Relaxed surfaces of CaPdMg (Pnma)

Miller indices refer to the conventional cell with roughly a = 7.3 Å, b = 4.3 Å, c = 8.6 Å. A slab's termination, or an adsorbate's site, needn't be the most stable one. Unless it was free, the lattice is the bulk crystal's, which may come from another functional.

A (101) slab (8 Ca, 8 Mg and 8 Pd atoms), relaxed in r2SCAN:
24
Lattice="4.3095 0 0 0 11.2128 0 0 0 24.5145" pbc="T T F"
Ca 3.232 2.669 7.453
Pd 1.077 0.54 7.79
Ca 1.077 8.788 7.863
Mg 3.232 6.004 8.334
Pd 1.077 4.398 8.858
Mg 3.232 10.982 9.127
Pd 3.232 8.26 9.869
Mg 1.077 1.885 9.996
Mg 1.077 6.66 10.49
Ca 3.232 4.17 11.092
Ca 1.077 10.07 11.483
Pd 3.232 1.078 11.557
Pd 1.077 5.3 12.957
Ca 3.232 7.521 13.032
Ca 1.077 2.208 13.422
Mg 3.232 10.931 14.024
Mg 3.232 4.493 14.518
Pd 1.077 9.331 14.646
Mg 1.077 6.608 15.387
Pd 3.232 1.979 15.656
Mg 1.077 0.373 16.181
Pd 3.232 5.838 16.724
Ca 3.232 8.802 16.652
Ca 1.077 3.709 17.062

A (210) slab (16 Ca, 16 Mg and 16 Pd atoms), relaxed in r2SCAN:
48
Lattice="8.4564 0 0 0 11.336 0 0 0 25.0566" pbc="T T F"
Ca 5.721 5.425 7.808
Ca 6.963 11.093 7.808
Pd 7.316 2.822 7.857
Pd 5.368 8.49 7.857
Mg 4.744 2.282 8.285
Mg 7.941 7.95 8.285
Mg 0.587 4.815 8.393
Mg 3.642 10.483 8.393
Ca 1.457 1.699 8.921
Ca 2.772 7.367 8.921
Pd 3.188 4.311 9.176
Pd 1.04 9.979 9.176
Pd 5.236 0.467 10.21
Pd 7.449 6.135 10.21
Ca 6.972 3.064 10.627
Ca 5.713 8.732 10.627
Mg 4.764 5.511 11.039
Mg 7.921 11.179 11.039
Mg 3.707 2.557 11.206
Mg 0.522 8.225 11.206
Ca 1.492 4.997 11.67
Ca 2.736 10.665 11.67
Pd 1.06 1.905 11.94
Pd 3.169 7.573 11.94
Pd 5.288 3.763 13.117
Pd 7.397 9.431 13.117
Ca 5.72 0.671 13.387
Ca 6.965 6.339 13.387
Mg 7.935 3.111 13.85
Mg 4.75 8.779 13.85
Mg 0.536 0.157 14.018
Mg 3.692 5.825 14.018
Ca 2.744 2.603 14.429
Ca 1.484 8.271 14.429
Pd 1.008 5.201 14.847
Pd 3.221 10.869 14.847
Pd 7.416 1.357 15.881
Pd 5.268 7.025 15.881
Ca 5.685 3.969 16.136
Ca 7 9.637 16.136
Mg 4.815 0.853 16.663
Mg 7.87 6.521 16.663
Mg 0.516 3.386 16.772
Mg 3.712 9.054 16.772
Ca 1.493 0.243 17.249
Pd 3.088 2.846 17.199
Ca 2.735 5.911 17.249
Pd 1.14 8.514 17.199

A (112) slab (16 Ca, 16 Mg and 16 Pd atoms), relaxed in r2SCAN:
48
Lattice="8.5316 0 0 -4.1778 11.2625 0 0 0 24.8812" pbc="T T F"
Mg 0.778 10.541 7.538
Pd 2.39 5.68 7.91
Ca 4.629 7.665 7.869
Pd -0.913 8.506 7.893
Ca 7.088 1.727 8.107
Mg 1.9 3.057 8.189
Mg 4.625 4.278 8.309
Ca -0.585 5.512 8.424
Ca -2.381 10.895 8.677
Pd 4.174 1.647 8.856
Mg 1.499 7.973 8.998
Pd 3.132 10.173 8.966
Pd 0.136 3.163 10.278
Pd 5.542 5.988 10.321
Mg -1.379 8.174 10.39
Ca 2.507 5.218 10.698
Ca 0.81 10.679 10.841
Mg 8.188 0.556 11.02
Mg 2.52 1.896 11.036
Ca 5.699 3.023 11.202
Ca 3.981 8.514 11.441
Pd 0.98 7.712 11.717
Pd -2.185 10.531 11.697
Mg -0.68 5.49 11.795
Mg 5.034 5.773 13.086
Pd 6.539 0.732 13.185
Pd 3.373 3.55 13.164
Ca 0.373 2.749 13.44
Ca -1.345 8.239 13.68
Mg 1.833 9.367 13.845
Mg -3.834 10.706 13.862
Ca 3.544 0.583 14.04
Ca 1.847 6.044 14.184
Mg 5.733 3.089 14.491
Pd -1.188 5.274 14.56
Pd 4.218 8.099 14.603
Pd 1.221 1.09 15.916
Mg 2.854 3.289 15.883
Pd 0.18 9.615 16.025
Ca 6.735 0.368 16.204
Ca 4.939 5.75 16.457
Mg -0.271 6.984 16.572
Mg 2.454 8.205 16.692
Ca -2.734 9.536 16.774
Pd 5.267 2.757 16.988
Ca -0.275 3.597 17.012
Pd 1.964 5.583 16.971
Mg 3.576 0.721 17.344

A (100) slab (8 Ca, 8 Mg and 8 Pd atoms), relaxed in r2SCAN:
24
Lattice="4.3095 0 0 0 8.4564 0 0 0 29.2973" pbc="T T F"
Ca 1.077 2.749 7.708
Mg 1.077 7.854 8.339
Pd 3.232 1.114 8.971
Pd 1.077 5.269 9.393
Mg 3.232 3.755 9.958
Ca 3.232 6.955 10.746
Ca 1.077 1.483 11.175
Mg 1.077 4.751 12.007
Pd 3.232 3.171 12.665
Pd 1.077 7.407 12.973
Mg 3.232 0.522 13.624
Ca 3.232 5.714 14.436
Ca 1.077 2.742 14.861
Mg 1.077 7.935 15.673
Pd 3.232 1.05 16.325
Pd 1.077 5.286 16.632
Mg 3.232 3.705 17.29
Ca 3.232 6.973 18.122
Ca 1.077 1.501 18.551
Mg 1.077 4.701 19.339
Pd 3.232 3.188 19.904
Pd 1.077 7.342 20.326
Mg 3.232 0.602 20.959
Ca 3.232 5.707 21.589
